Relaxed crystal structures

WFeSi2 (P-6m2), relaxed in r2SCAN:
{"group": "P-6m2", "cell": {"a": 2.971, "c": 6.993}, "sites": [["W", "1a", 0, 0, 0], ["Fe", "1b", 0, 0, 0.5], ["Si", "2h", "1/3", "2/3", 0.2682]]}

WFeSi2 (Pbam), relaxed in r2SCAN:
{"group": "Pbam", "cell": {"a": 8.479, "b": 9.431, "c": 7.397}, "sites": [["W", "4h", 0.1665, 0.1817, 0.5], ["W", "8i", 0.3313, 0.9518, 0.2523], ["Fe", "4e", 0, 0, 0.2574], ["Fe", "8i", 0.9106, 0.2555, 0.2514], ["Si", "8i", 0.1621, 0.1806, 0.1557], ["Si", "4g", 0.8837, 0.1, 0], ["Si", "4h", 0.8759, 0.1047, 0.5], ["Si", "4g", -0.0435, 0.377, 0], ["Si", "4h", -0.0416, 0.3813, 0.5]]}

WFeSi2 (P21), relaxed in r2SCAN:
{"group": "P2_1", "cell": {"a": 4.726, "b": 4.695, "c": 4.707, "beta": 89.4}, "sites": [["W", "2a", 0.1274, 0.137, 0.8901], ["Fe", "2a", 0.3562, 0.8661, 0.3871], ["Si", "2a", 0.8146, 0.8543, 0.5886], ["Si", "2a", 0.633, 0.1568, 0.1079]]}

WFeSi2 (P4/nmm), relaxed in r2SCAN:
{"group": "P4/nmm", "origin": 2, "cell": {"a": 3.148, "c": 10.522}, "sites": [["Fe", "2c", 0.25, 0.25, 0.0551], ["Si", "2c", 0.25, 0.25, 0.821], ["W", "2c", 0.25, 0.25, 0.3138], ["Si", "2c", 0.25, 0.25, 0.5633]]}

WFeSi2 (P21), relaxed in r2SCAN:
{"group": "P2_1", "cell": {"a": 4.464, "b": 4.459, "c": 50.322, "beta": 89.88}, "sites": [["Fe", "2a", 0.8914, 0.1522, 0.0127], ["Si", "2a", 0.4046, 0.36, 0.0133], ["Si", "2a", 0.9108, 0.6664, 0.0304], ["Fe", "2a", 0.3893, 0.8749, 0.0315], ["Fe", "2a", 0.6147, 0.3695, 0.0556], ["Si", "2a", 0.1034, 0.1723, 0.0578], ["Si", "2a", 0.5989, 0.8494, 0.0736], ["Fe", "2a", 0.1156, 0.6532, 0.0759], ["Fe", "2a", 0.881, 0.1505, 0.0994], ["Si", "2a", 0.4015, 0.3528, 0.1012], ["Si", "2a", 0.8937, 0.6689, 0.1176], ["Fe", "2a", 0.3831, 0.8701, 0.1191], ["Fe", "2a", 0.6012, 0.3769, 0.1437], ["Si", "2a", 0.0813, 0.1635, 0.1446], ["Si", "2a", 0.5781, 0.8625, 0.1624], ["Fe", "2a", 0.0988, 0.6486, 0.163], ["Fe", "2a", 0.8852, 0.1483, 0.1876], ["Si", "2a", 0.4037, 0.3546, 0.1895], ["Si", "2a", 0.8836, 0.6479, 0.2056], ["Fe", "2a", 0.3617, 0.87, 0.2076], ["Si", "2a", 0.5093, 0.5893, 0.2403], ["Si", "2a", 0.9923, 0.1314, 0.2338], ["W", "2a", 0.4998, 0.1027, 0.2621], ["W", "2a", 0.0044, 0.6172, 0.2596], ["W", "2a", 0.5058, 0.6107, 0.2947], ["W", "2a", 0.0043, 0.1118, 0.2942], ["Si", "2a", 0.5042, 0.1117, 0.3197], ["Si", "2a", 0.0045, 0.6114, 0.3195], ["Si", "2a", 0.5034, 0.6112, 0.3473], ["Si", "2a", 0.0035, 0.1109, 0.3472], ["W", "2a", 0.5026, 0.111, 0.3722], ["W", "2a", 0.0028, 0.611, 0.3721], ["W", "2a", 0.5021, 0.6111, 0.4057], ["W", "2a", 0.0022, 0.111, 0.4056], ["Si", "2a", 0.5016, 0.1112, 0.4306], ["Si", "2a", 0.0015, 0.6109, 0.4306], ["Si", "2a", 0.5009, 0.6111, 0.4583], ["Si", "2a", 0.001, 0.111, 0.4583], ["W", "2a", 0.5004, 0.111, 0.4833], ["W", "2a", 0.0004, 0.611, 0.4833]]}

WFeSi2 (P4/nmm), relaxed in r2SCAN:
{"group": "P4/nmm", "origin": 2, "cell": {"a": 3.137, "c": 41.76}, "sites": [["W", "2c", 0.25, 0.25, 0.0202], ["W", "2c", 0.25, 0.25, 0.1551], ["W", "2c", 0.25, 0.25, 0.5206], ["W", "2c", 0.25, 0.25, 0.8859], ["Fe", "2c", 0.25, 0.25, 0.2764], ["Fe", "2c", 0.25, 0.25, 0.3918], ["Fe", "2c", 0.25, 0.25, 0.6419], ["Fe", "2c", 0.25, 0.25, 0.7573], ["Si", "2c", 0.25, 0.25, 0.0839], ["Si", "2c", 0.25, 0.25, 0.218], ["Si", "2c", 0.25, 0.25, 0.3339], ["Si", "2c", 0.25, 0.25, 0.4496], ["Si", "2c", 0.25, 0.25, 0.5835], ["Si", "2c", 0.25, 0.25, 0.6994], ["Si", "2c", 0.25, 0.25, 0.8151], ["Si", "2c", 0.25, 0.25, 0.9494]]}
